Relaxed surfaces of Ba2MgS3 (Pnma)

Miller indices refer to the conventional cell with roughly a = 9.0 Å, b = 4.4 Å, c = 17.3 Å. A slab's termination, or an adsorbate's site, needn't be the most stable one. Unless it was free, the lattice is the bulk crystal's, which may come from another functional.

A (001) slab (8 Ba, 4 Mg and 12 S atoms), relaxed in r2SCAN+rVV10 with the first 9 atoms held:
24
Lattice="4.3176 0 0 0 8.8701 0 0 0 31.5312" pbc="T T F"
Ba 1.079 6.506 13.59
S 1.079 3.301 14.051
S 3.238 8.833 14.51
Mg 1.079 1.093 15.055
Ba 3.238 3.705 16.477
S 1.079 6.019 16.748
S 1.079 1.583 17.455
Ba 3.238 8.14 17.727
Mg 1.079 5.528 19.149
Ba 1.079 0.772 8.122
S 3.238 7.384 8.187
S 3.238 2.857 8.809
Ba 1.079 5.168 9.116
Mg 3.238 7.783 10.586
S 1.079 0.046 11.175
S 3.238 5.569 11.552
Ba 3.238 2.391 12.018
S 3.238 4.431 19.737
S 1.079 7.758 20.117
Ba 1.079 2.045 20.596
Ba 3.238 7.032 22.168
S 3.238 1.241 22.599
S 1.079 4.71 23.136
Mg 3.238 3.501 23.231

A (101) slab (16 Ba, 8 Mg and 24 S atoms), relaxed in r2SCAN+rVV10:
48
Lattice="4.3176 0 0 0 19.311 0 0 0 33.6266" pbc="T T F"
Ba 1.079 8.886 8.257
S 3.238 10.771 9.214
S 3.238 7.043 9.413
S 3.238 14.737 10.524
Mg 3.238 9.007 10.944
Ba 1.079 16.88 10.857
Ba 1.079 12.355 11.042
Ba 1.079 5.77 11.364
S 1.079 9.123 12.074
S 3.238 18.783 12.094
S 1.079 2.999 12.264
Mg 1.079 0.669 12.726
Mg 3.238 14.706 12.954
S 3.238 12.338 13.461
S 3.238 6.206 13.719
S 1.079 15.715 13.728
Ba 3.238 2.959 14.492
Ba 3.238 9.383 14.636
Mg 1.079 6.131 14.983
S 1.079 0.608 15.209
Ba 3.238 17.73 15.329
Ba 1.079 13.187 15.707
S 1.079 8.075 16.424
S 1.079 4.274 16.524
S 3.238 15.037 17.103
S 3.238 11.236 17.202
Ba 3.238 6.124 17.92
Ba 1.079 1.581 18.297
S 3.238 18.703 18.418
Mg 3.238 13.18 18.644
Ba 1.079 9.928 18.991
Ba 1.079 16.352 19.134
S 3.238 3.596 19.899
S 1.079 13.105 19.908
S 1.079 6.973 20.166
Mg 1.079 4.605 20.673
Mg 3.238 18.642 20.901
S 3.238 16.312 21.362
S 1.079 0.528 21.532
S 3.238 10.188 21.553
Ba 3.238 13.541 22.263
Ba 3.238 6.956 22.584
Mg 1.079 10.304 22.683
Ba 3.238 2.431 22.77
S 1.079 4.574 23.103
S 1.079 12.268 24.214
S 1.079 8.54 24.413
Ba 3.238 10.425 25.369

A (111) slab (24 Ba, 12 Mg and 36 S atoms), relaxed in r2SCAN+rVV10:
72
Lattice="9.8651 0 0 1.8897 17.5872 0 0 0 28.0582" pbc="T T F"
Ba 7.472 13.656 8.215
S 3.192 2.194 8.264
Mg 4.248 12.038 8.815
S 6.281 10.885 8.926
S 4.631 14.376 9.068
S 8.621 16.343 9.104
Mg 4.936 3.164 9.425
S 4.797 5.462 9.722
S 2.235 11.207 9.712
Ba 5.594 17.37 9.857
Ba 4.555 8.446 10.119
Ba 1.899 4.397 10.158
Ba 1.657 14.326 10.232
Ba 9.271 9.873 10.42
Ba 8.454 1.127 10.546
S 1.385 7.45 10.879
S 8.744 13.046 10.921
S 8.863 4.134 11.292
Mg 8.361 15.454 11.341
S 5.525 1.865 11.515
S 7.33 7.828 11.49
S 1.514 1.155 11.72
Ba 5.761 12.643 11.926
Mg 9.283 6.484 11.953
Mg 2.409 11.106 12.222
Ba 6.085 5.022 12.451
S 10.331 16.279 12.451
S 6.409 15.672 12.829
Mg 3.436 2.072 12.899
S 4.415 9.934 12.865
S 2.861 13.421 12.903
S 2.991 4.423 13.24
S 10.326 10.325 13.514
Ba 3.37 16.422 13.748
Ba 2.539 7.587 13.808
Ba 10.024 3.294 14.032
Ba 9.706 13.436 14.026
Ba 7.326 9.143 14.25
Ba 6.495 0.308 14.31
S 9.404 6.405 14.544
S 6.875 12.307 14.818
S 3.456 1.058 15.23
S 7.004 3.309 15.155
S 5.45 6.797 15.193
Mg 6.429 14.659 15.159
S 9.399 0.452 15.607
Ba 3.78 11.708 15.607
Mg 7.457 5.624 15.836
Ba 4.104 4.088 16.132
Mg 10.447 10.246 16.106
S 8.351 15.575 16.338
S 4.34 14.865 16.543
S 2.535 8.903 16.568
Mg 1.504 1.276 16.717
S 10.867 12.597 16.767
S 1.121 3.685 17.137
S 8.48 9.28 17.179
Ba 11.276 15.603 17.512
Ba 10.459 6.857 17.638
Ba 8.208 2.404 17.827
Ba 5.31 8.285 17.94
Ba 7.966 12.333 17.9
Ba 6.161 16.948 18.201
S 7.63 5.524 18.347
S 5.068 11.268 18.336
Mg 4.929 13.566 18.633
S 1.244 0.388 18.954
S 5.234 2.354 18.99
S 3.584 5.845 19.132
Mg 5.617 4.692 19.243
Ba 2.393 3.074 19.843
S 6.673 14.536 19.794

A (110) slab (24 Ba, 12 Mg and 36 S atoms), relaxed in r2SCAN+rVV10:
72
Lattice="9.8651 0 0 0 17.1534 0 0 0 28.0853" pbc="T T F"
Ba 9.579 13.286 8.188
S 0.799 10.452 8.497
S 1.36 1.364 8.703
S 6.714 12.293 8.783
Mg 6.284 14.623 9.08
Ba 7.781 9.28 9.253
Ba 2.468 7.774 9.4
S 2.916 4.828 9.528
S 8.285 15.722 9.535
Mg 3.087 2.497 9.724
Ba 3.763 12.099 10.049
Ba 0.039 3.81 10.225
S 4.329 15.281 10.186
S 9.453 6.972 10.316
S 5.497 7.688 10.486
Ba 1.431 16.494 10.834
Mg 0.608 10.845 10.896
S 0.985 13.27 10.967
Ba 6.689 0.731 11.154
S 6.956 3.919 11.255
Mg 7.35 6.334 11.392
S 2.537 9.779 11.818
S 3.612 1.699 12.023
Ba 7.833 13.44 11.976
S 8.451 10.322 12.208
Ba 4.205 4.981 12.275
S 9.473 1.237 12.479
Mg 4.5 14.87 12.628
S 4.964 12.47 12.839
Ba 5.424 9.325 13.085
S 1.136 4.628 13.221
Ba 0.584 7.763 13.235
Mg 1.596 2.257 13.387
S 6.521 15.901 13.493
S 7.411 6.832 13.919
Ba 1.953 12.258 13.939
Ba 8.121 3.682 14.147
S 2.662 15.408 14.166
S 3.552 7.325 14.592
Mg 8.477 10.834 14.699
S 8.937 13.205 14.864
Ba 9.489 16.34 14.851
Ba 4.65 0.748 15
S 5.11 3.894 15.246
Mg 5.574 6.293 15.457
S 0.601 9.814 15.606
Ba 5.869 13.557 15.811
S 1.622 1.745 15.877
Ba 2.241 4.863 16.11
S 6.461 10.276 16.062
S 7.536 1.202 16.267
Mg 2.724 14.911 16.694
S 3.117 12.496 16.83
Ba 3.385 9.307 16.932
S 9.089 4.693 17.118
Mg 9.466 2.268 17.189
Ba 8.643 7.917 17.252
S 4.576 16.264 17.6
S 0.621 15.548 17.769
S 5.744 6.704 17.9
Ba 0.169 12.387 17.86
Ba 6.31 3.522 18.036
Mg 6.986 11.074 18.362
S 1.788 7.145 18.551
S 7.158 13.405 18.557
Ba 7.606 16.35 18.686
Ba 2.293 0.703 18.832
Mg 3.789 6.046 19.005
S 3.36 3.716 19.302
S 8.714 9.94 19.383
S 9.275 1.875 19.588
Ba 0.494 4.709 19.898
